Relaxed structures from a DFT study of ZrCl4 adsorbed on bare β-Ga2O3(010)

They can include metastable forms and reference structures, such as a clean host or a free molecule. Learned potentials proposed many of the starting structures, and made any amorphous part.

A slab (Cl4Ga48O72Zr), relaxed in r2SCAN+rVV10 with the first 40 atoms held:
125
Lattice="11.595 0 0 -2.9132 11.8541 0 0 0 29" pbc="T T F"
O 1.456 0.069 5.014
O 7.253 0.069 5.014
O 1.499 3.641 5.036
O 7.296 3.641 5.036
O 4.134 3.983 5
O 9.931 3.983 5
O -1.263 7.878 5.001
O 4.535 7.878 5.001
O 1.372 8.219 5.035
O 7.17 8.219 5.035
O 1.415 11.791 5.014
O 7.213 11.791 5.014
Ga 1.415 1.8 5.404
Ga 7.213 1.8 5.404
Ga -0.049 4.481 5.366
Ga 5.748 4.481 5.366
Ga 2.92 7.38 5.366
Ga 8.718 7.38 5.366
Ga 1.456 10.06 5.404
Ga 7.253 10.06 5.404
Ga 4.34 0.983 6.488
Ga 10.137 0.983 6.488
Ga 3.006 4.064 6.47
Ga 8.803 4.064 6.47
Ga -0.135 7.796 6.471
Ga 5.663 7.796 6.471
Ga -1.469 10.877 6.488
Ga 4.329 10.877 6.488
O 0.099 5.854 6.574
O 5.896 5.854 6.574
O 2.772 6.006 6.574
O 8.57 6.006 6.574
O 0.068 2.008 6.723
O 5.866 2.008 6.723
O 2.818 2.07 6.684
O 8.616 2.07 6.684
O 0.053 9.79 6.684
O 5.85 9.79 6.684
O 2.803 9.852 6.723
O 8.6 9.852 6.723
O 4.177 4.083 8.047
O 4.479 7.794 8.042
O 4.295 0.007 8.096
O 10.094 0.002 8.085
O 1.546 3.869 8.108
O 7.343 3.882 8.134
O 9.973 4.079 8.061
O -1.329 7.796 8.068
O 1.289 7.988 8.134
O 7.111 7.99 8.134
O -1.409 11.819 8.123
O 4.374 11.843 8.116
Ga 1.33 1.88 8.245
Ga 0.003 4.919 8.19
Ga 5.794 4.931 8.199
Ga 8.649 6.929 8.202
Ga 2.857 6.961 8.176
Ga 1.535 9.959 8.185
Ga 7.124 1.896 8.256
Ga 7.356 9.956 8.262
Ga 2.974 4.031 9.52
Ga 8.776 4.011 9.546
Ga 5.647 7.867 9.542
Ga 4.307 1.033 9.611
Ga 10.098 1.011 9.597
O 2.761 2.051 9.641
O 8.558 2.057 9.641
Ga -0.17 7.819 9.568
O 2.797 9.94 9.636
O 0.148 1.811 9.743
O 5.928 1.86 9.744
O 0.001 5.922 9.709
O 2.778 5.95 9.675
O 8.628 5.931 9.728
O 5.846 5.966 9.693
O 0.121 9.797 9.695
O 5.91 9.814 9.666
Ga -1.454 10.855 9.685
Ga 4.391 10.873 9.67
O 8.525 10.012 9.771
O 1.475 3.862 11.036
O 4.245 3.99 10.998
O 4.369 7.932 11.04
O 7.233 3.857 11.143
O 10.003 3.87 11.078
O -1.374 7.927 11.121
Ga 1.625 9.962 11.065
O 4.23 0 11.18
O 9.964 0.087 11.226
O 1.323 8.026 11.195
O 7.162 8.043 11.153
Ga 1.289 1.875 11.339
Ga -0.058 4.888 11.278
Ga 5.75 5.007 11.302
Ga 2.861 6.897 11.277
Ga 8.657 6.93 11.325
O -1.317 11.758 11.312
O 4.335 11.796 11.307
Ga 6.96 1.894 11.401
Ga 7.387 10.018 11.39
Ga 2.905 4.132 12.309
Ga 10.092 1.493 12.406
Ga 8.651 4.135 12.394
Ga 5.701 7.788 12.376
Ga -0.091 7.607 12.462
Ga 4.201 1.232 12.581
O 2.765 2.33 12.62
O 2.864 5.845 12.733
O 5.77 9.612 12.727
O 2.556 9.949 12.726
Ga -1.44 10.591 12.745
O 0.123 1.949 12.782
O 5.801 1.887 12.829
O 8.529 2.295 12.78
O -0.025 5.872 12.778
O 8.662 5.864 12.783
O 5.776 6.056 12.771
O 8.527 9.972 12.85
Ga 4.291 10.67 12.762
O -0.11 9.308 13.275
Cl 2.906 0.065 14.289
Zr 1.545 9.772 14.531
Cl 1.859 7.496 14.895
Cl 3.838 11.183 14.913
Cl 1.251 10.281 16.833

A slab (Cl4Ga48O72Zr), relaxed in r2SCAN+rVV10 with the first 40 atoms held:
125
Lattice="11.595 0 0 -2.9132 11.8541 0 0 0 29" pbc="T T F"
O 1.456 0.069 5.014
O 7.253 0.069 5.014
O 1.499 3.641 5.036
O 7.296 3.641 5.036
O 4.134 3.983 5
O 9.931 3.983 5
O -1.263 7.878 5.001
O 4.535 7.878 5.001
O 1.372 8.219 5.035
O 7.17 8.219 5.035
O 1.415 11.791 5.014
O 7.213 11.791 5.014
Ga 1.415 1.8 5.404
Ga 7.213 1.8 5.404
Ga -0.049 4.481 5.366
Ga 5.748 4.481 5.366
Ga 2.92 7.38 5.366
Ga 8.718 7.38 5.366
Ga 1.456 10.06 5.404
Ga 7.253 10.06 5.404
Ga 4.34 0.983 6.488
Ga 10.137 0.983 6.488
Ga 3.006 4.064 6.47
Ga 8.803 4.064 6.47
Ga -0.135 7.796 6.471
Ga 5.663 7.796 6.471
Ga -1.469 10.877 6.488
Ga 4.329 10.877 6.488
O 0.099 5.854 6.574
O 5.896 5.854 6.574
O 2.772 6.006 6.574
O 8.57 6.006 6.574
O 0.068 2.008 6.723
O 5.866 2.008 6.723
O 2.818 2.07 6.684
O 8.616 2.07 6.684
O 0.053 9.79 6.684
O 5.85 9.79 6.684
O 2.803 9.852 6.723
O 8.6 9.852 6.723
O 4.182 4.06 8.046
O 4.484 7.775 8.046
O 1.485 0.005 8.086
O 4.309 0.043 8.124
O 7.285 0.002 8.114
O 10.078 0.015 8.084
O 1.55 3.876 8.124
O 9.973 4.062 8.102
O -1.305 7.781 8.057
O 1.312 7.977 8.113
O 7.108 7.976 8.096
Ga 7.114 1.903 8.23
O 7.365 3.865 8.164
Ga 0.001 4.925 8.206
Ga 5.803 4.9 8.178
Ga 2.864 6.937 8.193
Ga 8.665 6.942 8.178
Ga 1.541 9.98 8.243
Ga 7.326 9.955 8.235
Ga 1.325 1.905 8.25
Ga 2.993 4.018 9.533
Ga -0.087 7.843 9.537
Ga 5.667 7.824 9.529
Ga 10.123 1.009 9.597
Ga 8.808 4.045 9.618
O 0.125 9.826 9.634
O 5.882 9.814 9.631
Ga -1.444 10.834 9.589
Ga 4.334 10.837 9.645
Ga 4.312 1.025 9.677
O 0.125 1.881 9.744
O 5.937 1.902 9.746
O 2.755 2.054 9.671
O 8.564 2.071 9.723
O -0.019 5.909 9.739
O 2.791 5.913 9.691
O 5.867 5.899 9.682
O 8.652 5.95 9.707
O 2.732 9.968 9.719
O 8.523 9.996 9.711
O 4.243 3.941 11.035
O 4.426 7.827 11.028
O 7.117 8.015 10.988
O -1.333 8.067 11.022
O 1.456 3.847 11.129
O 1.361 7.971 11.09
O 9.987 0.044 11.179
Ga 7.156 1.866 11.221
Ga 8.711 7.108 11.183
O -1.341 11.773 11.214
O 4.295 0.052 11.282
Ga 1.286 1.858 11.35
O 7.331 3.875 11.272
O 9.948 3.96 11.28
Ga 5.757 4.951 11.281
Ga 2.877 6.881 11.308
Ga 1.634 9.949 11.334
Ga 7.312 9.976 11.293
O 4.353 11.782 11.266
Ga -0.045 4.937 11.353
Ga 5.77 7.691 12.345
Ga 2.907 4.097 12.36
Ga -0.038 7.738 12.39
Ga -1.483 10.351 12.381
Ga 10.111 1.322 12.475
Ga 8.638 4.525 12.525
Ga 4.362 10.499 12.636
Ga 4.22 1.165 12.731
O 2.788 2.269 12.699
O 8.704 6.278 12.745
O 5.878 9.51 12.656
O 2.789 9.749 12.737
O 8.484 9.892 12.733
O 0.1 1.92 12.794
O 8.43 1.853 12.844
O 5.873 2.068 12.77
O 2.878 5.823 12.775
O -0.017 6.017 12.799
O 5.854 5.966 12.771
O 0.083 9.568 12.774
Zr 6.992 1.818 14.392
Cl 4.593 0.364 14.749
Cl 8.265 4.018 14.693
Cl 5.001 11.418 14.765
Cl 6.497 2.292 16.667

A slab (Cl4Ga48O72Zr), relaxed in r2SCAN+rVV10 with the first 40 atoms held:
125
Lattice="11.595 0 0 -2.9132 11.8541 0 0 0 29" pbc="T T F"
O 1.456 0.069 5.014
O 7.253 0.069 5.014
O 1.499 3.641 5.036
O 7.296 3.641 5.036
O 4.134 3.983 5
O 9.931 3.983 5
O -1.263 7.878 5.001
O 4.535 7.878 5.001
O 1.372 8.219 5.035
O 7.17 8.219 5.035
O 1.415 11.791 5.014
O 7.213 11.791 5.014
Ga 1.415 1.8 5.404
Ga 7.213 1.8 5.404
Ga -0.049 4.481 5.366
Ga 5.748 4.481 5.366
Ga 2.92 7.38 5.366
Ga 8.718 7.38 5.366
Ga 1.456 10.06 5.404
Ga 7.253 10.06 5.404
Ga 4.34 0.983 6.488
Ga 10.137 0.983 6.488
Ga 3.006 4.064 6.47
Ga 8.803 4.064 6.47
Ga -0.135 7.796 6.471
Ga 5.663 7.796 6.471
Ga -1.469 10.877 6.488
Ga 4.329 10.877 6.488
O 0.099 5.854 6.574
O 5.896 5.854 6.574
O 2.772 6.006 6.574
O 8.57 6.006 6.574
O 0.068 2.008 6.723
O 5.866 2.008 6.723
O 2.818 2.07 6.684
O 8.616 2.07 6.684
O 0.053 9.79 6.684
O 5.85 9.79 6.684
O 2.803 9.852 6.723
O 8.6 9.852 6.723
O 4.293 0.034 8.113
O 7.292 0.006 8.087
O 10.086 0.013 8.079
O 1.566 3.869 8.14
O 7.352 3.875 8.121
O 4.172 4.058 8.072
O 9.972 4.063 8.081
O -1.31 7.763 8.054
O 4.493 7.808 8.052
O 1.306 7.986 8.116
O 7.118 7.974 8.118
O -1.427 11.845 8.116
Ga 1.347 1.899 8.215
Ga 7.126 1.905 8.239
Ga 0.007 4.902 8.193
Ga 5.791 4.907 8.185
Ga 8.668 6.913 8.21
Ga 2.87 6.964 8.171
Ga 7.336 9.954 8.225
Ga 1.528 9.975 8.25
Ga -0.119 7.814 9.541
Ga 5.685 7.836 9.541
Ga 10.138 1.002 9.589
Ga 8.762 4.011 9.56
Ga 3.006 4.061 9.586
O 0.092 9.815 9.65
Ga 4.331 10.862 9.607
Ga 4.344 1.006 9.666
O 0.16 1.893 9.734
O 5.945 1.884 9.729
O 2.78 2.054 9.672
O 8.586 2.065 9.671
O 0.026 5.874 9.722
O 5.807 5.913 9.689
O 8.65 5.904 9.737
O 2.818 5.957 9.674
O 5.91 9.859 9.668
O 2.717 10.014 9.738
O 8.492 10.036 9.71
Ga -1.461 10.833 9.659
O -1.363 7.875 11.004
O 4.406 8.001 11.027
O 7.082 7.963 11.011
O 7.311 3.884 11.101
O 4.216 3.98 11.126
O 1.325 8.017 11.066
Ga 1.464 1.852 11.172
O 10.117 3.75 11.244
O 1.543 3.865 11.197
Ga 2.876 6.994 11.232
O 4.461 11.818 11.223
O 4.21 0.049 11.254
O 10.115 0.225 11.286
Ga 7.043 1.895 11.342
Ga 0.006 4.938 11.337
Ga 5.766 4.966 11.302
Ga 8.655 6.999 11.308
Ga 1.494 9.981 11.333
Ga 7.317 10.012 11.276
O -1.427 11.766 11.294
Ga 10.154 1.821 12.229
Ga -0.073 7.725 12.375
Ga 5.734 7.747 12.361
Ga 4.288 10.427 12.417
Ga 8.627 4.204 12.456
Ga 2.96 4.254 12.504
O 8.53 9.531 12.541
O 2.775 2.127 12.641
Ga -1.572 10.449 12.632
Ga 4.397 1.137 12.737
O 5.896 2.036 12.742
O 2.86 6.029 12.713
O 0.009 9.549 12.73
O 5.844 9.592 12.724
O 8.669 5.933 12.77
O -0.026 5.996 12.793
O 5.799 6.019 12.77
O 2.664 9.968 12.788
O 0.263 1.988 12.854
O 8.585 2.39 12.887
Zr 1.546 1.814 14.376
Cl -2.12 11.322 14.745
Cl 3.826 0.483 14.83
Cl 2.85 3.948 14.829
Cl 0.1 2.573 16.076

A slab (Cl4Ga48O72Zr), relaxed in r2SCAN+rVV10 with the first 40 atoms held:
125
Lattice="11.595 0 0 -2.9132 11.8541 0 0 0 29" pbc="T T F"
O 1.456 0.069 5.014
O 7.253 0.069 5.014
O 1.499 3.641 5.036
O 7.296 3.641 5.036
O 4.134 3.983 5
O 9.931 3.983 5
O -1.263 7.878 5.001
O 4.535 7.878 5.001
O 1.372 8.219 5.035
O 7.17 8.219 5.035
O 1.415 11.791 5.014
O 7.213 11.791 5.014
Ga 1.415 1.8 5.404
Ga 7.213 1.8 5.404
Ga -0.049 4.481 5.366
Ga 5.748 4.481 5.366
Ga 2.92 7.38 5.366
Ga 8.718 7.38 5.366
Ga 1.456 10.06 5.404
Ga 7.253 10.06 5.404
Ga 4.34 0.983 6.488
Ga 10.137 0.983 6.488
Ga 3.006 4.064 6.47
Ga 8.803 4.064 6.47
Ga -0.135 7.796 6.471
Ga 5.663 7.796 6.471
Ga -1.469 10.877 6.488
Ga 4.329 10.877 6.488
O 0.099 5.854 6.574
O 5.896 5.854 6.574
O 2.772 6.006 6.574
O 8.57 6.006 6.574
O 0.068 2.008 6.723
O 5.866 2.008 6.723
O 2.818 2.07 6.684
O 8.616 2.07 6.684
O 0.053 9.79 6.684
O 5.85 9.79 6.684
O 2.803 9.852 6.723
O 8.6 9.852 6.723
O 4.171 4.083 8.04
O 9.986 4.073 8.048
O -1.338 7.827 8.027
O 4.462 7.785 8.042
O 4.301 0.014 8.116
O 10.09 0.024 8.115
O 7.365 3.88 8.09
O 7.086 7.993 8.102
O -1.413 11.811 8.137
O 4.381 11.839 8.107
Ga 7.138 1.895 8.225
O 1.531 3.854 8.151
Ga 0.003 4.924 8.2
Ga 5.804 4.906 8.182
Ga 2.852 6.933 8.197
Ga 8.636 6.966 8.169
O 1.3 8.002 8.151
Ga 1.547 9.973 8.2
Ga 7.344 9.973 8.243
Ga 1.316 1.866 8.284
Ga 2.987 3.997 9.522
Ga 8.783 4.053 9.522
Ga 5.645 7.814 9.529
Ga -0.189 7.856 9.504
Ga 4.321 1.042 9.64
O 2.774 2.048 9.643
Ga 10.094 0.993 9.68
O 5.935 1.889 9.694
O 8.552 2.048 9.656
O 2.743 5.913 9.697
O 5.81 5.91 9.687
O 0.053 5.974 9.696
O 8.654 5.972 9.671
O 0.142 9.822 9.72
O 5.903 9.789 9.661
O 2.794 9.979 9.675
O 8.53 9.976 9.737
Ga -1.462 10.854 9.71
Ga 4.403 10.874 9.66
O 0.147 1.775 9.804
O 4.18 3.976 11.028
O 7.34 3.951 10.998
O 10.057 3.979 10.999
O -1.373 7.941 11.039
O 4.358 7.866 11.013
O 7.117 7.95 11.065
Ga 1.647 10.023 11.119
O 1.412 3.794 11.182
O 4.275 0.059 11.301
Ga 7.121 1.964 11.261
Ga 5.757 4.902 11.291
Ga -0.031 4.965 11.284
Ga 2.859 6.857 11.306
Ga 8.663 6.928 11.28
O 1.424 8.115 11.296
Ga 7.326 9.915 11.302
O -1.326 11.762 11.341
O 4.311 11.819 11.277
O 7.009 11.838 11.25
Ga 1.166 1.838 11.475
Ga 8.732 4.166 12.324
Ga 5.686 7.668 12.338
Ga 2.871 4.104 12.377
Ga -0.107 7.698 12.367
Ga 4.372 1.453 12.58
O 5.885 2.311 12.573
O 8.586 2.358 12.622
Ga 9.939 1.145 12.713
O 5.752 9.467 12.674
O 8.468 9.748 12.741
Ga 4.481 10.738 12.747
O 2.767 2.276 12.764
O 2.824 5.835 12.79
O 8.693 5.89 12.755
O 0 5.987 12.775
O 5.767 5.951 12.763
Ga -1.686 10.715 12.809
O 0.026 1.634 12.92
O 2.683 10.118 12.951
O -0.085 9.467 13.067
Zr 1.258 10.238 14.336
Cl 8.548 0.02 14.357
Cl -1.017 11.524 14.807
Cl 4.934 0.642 14.881
Cl 1.754 8.694 15.996

A slab (Cl4Ga48O72Zr), relaxed in r2SCAN+rVV10 with the first 40 atoms held:
125
Lattice="11.595 0 0 -2.9132 11.8541 0 0 0 29" pbc="T T F"
O 1.456 0.069 5.014
O 7.253 0.069 5.014
O 1.499 3.641 5.036
O 7.296 3.641 5.036
O 4.134 3.983 5
O 9.931 3.983 5
O -1.263 7.878 5.001
O 4.535 7.878 5.001
O 1.372 8.219 5.035
O 7.17 8.219 5.035
O 1.415 11.791 5.014
O 7.213 11.791 5.014
Ga 1.415 1.8 5.404
Ga 7.213 1.8 5.404
Ga -0.049 4.481 5.366
Ga 5.748 4.481 5.366
Ga 2.92 7.38 5.366
Ga 8.718 7.38 5.366
Ga 1.456 10.06 5.404
Ga 7.253 10.06 5.404
Ga 4.34 0.983 6.488
Ga 10.137 0.983 6.488
Ga 3.006 4.064 6.47
Ga 8.803 4.064 6.47
Ga -0.135 7.796 6.471
Ga 5.663 7.796 6.471
Ga -1.469 10.877 6.488
Ga 4.329 10.877 6.488
O 0.099 5.854 6.574
O 5.896 5.854 6.574
O 2.772 6.006 6.574
O 8.57 6.006 6.574
O 0.068 2.008 6.723
O 5.866 2.008 6.723
O 2.818 2.07 6.684
O 8.616 2.07 6.684
O 0.053 9.79 6.684
O 5.85 9.79 6.684
O 2.803 9.852 6.723
O 8.6 9.852 6.723
O 10.079 0.032 8.103
O 7.37 3.902 8.106
O 4.156 4.101 8.068
O 9.993 4.109 8.062
O -1.327 7.761 8.06
O 4.475 7.774 8.07
O 1.298 7.965 8.146
O 7.073 7.969 8.12
O 1.41 11.829 8.055
O 4.375 11.813 8.137
O -1.406 11.853 8.087
Ga 7.148 1.888 8.216
O 1.509 3.902 8.172
Ga 5.792 4.905 8.191
Ga 0 4.99 8.227
Ga 2.845 6.934 8.185
Ga 8.634 6.948 8.19
Ga 7.306 9.971 8.179
Ga 1.309 1.914 8.282
Ga 1.568 9.924 8.265
Ga 4.301 1.096 9.495
O 2.769 2.091 9.546
Ga 8.806 4.075 9.53
Ga 10.098 1.052 9.633
O 8.557 2.108 9.635
Ga 2.961 3.991 9.579
Ga -0.263 7.844 9.625
Ga 5.662 7.799 9.555
O 8.56 9.919 9.589
Ga -1.417 10.844 9.589
O 5.908 1.957 9.661
O 2.804 5.914 9.705
O 5.804 5.886 9.736
O 8.615 5.98 9.73
O 0.106 9.726 9.672
O 5.919 9.784 9.689
Ga 4.333 10.804 9.691
O 0.173 1.772 9.823
O 0.043 5.98 9.779
O 2.748 9.899 9.785
O 1.138 11.833 10.905
O 10.026 4.012 11.05
O 4.172 3.882 11.109
O 7.235 3.87 11.119
O 4.493 7.898 11.09
O -1.507 8.113 11.115
Ga 7.409 10.007 11.073
O 7.312 0.016 11.186
O 9.939 0.007 11.151
Ga 7.08 1.95 11.192
Ga 2.954 6.914 11.233
O 7.095 7.965 11.185
O 1.452 3.766 11.313
Ga 5.695 4.87 11.302
Ga 1.487 10.011 11.315
O -1.521 11.492 11.298
Ga 0.008 4.941 11.371
Ga 8.715 6.912 11.366
O 1.525 8.07 11.388
Ga 1.127 1.59 11.54
Ga -1.655 9.825 12.243
Ga 8.707 4.096 12.372
Ga 4.215 0.802 12.529
Ga 2.918 3.819 12.511
Ga 5.794 7.646 12.451
O 2.746 1.87 12.573
O 8.518 2.27 12.649
Ga 9.907 1.062 12.68
O 5.897 1.571 12.737
O 2.854 5.815 12.711
O 8.219 9.805 12.706
O 8.47 5.82 12.78
O -0.163 6.037 12.78
O -0.085 1.739 12.904
O 5.574 5.837 12.855
Ga 0.471 7.688 12.929
O -0.008 9.489 12.864
Ga 3.801 11.707 12.926
O 2.187 10.88 12.985
O 4.896 8.116 13.933
Cl 5.669 11.414 14.095
Zr 4.021 6.438 14.348
Cl 3.764 3.79 14.605
Cl 1.773 7.724 14.824
Cl 4.468 6.28 16.677
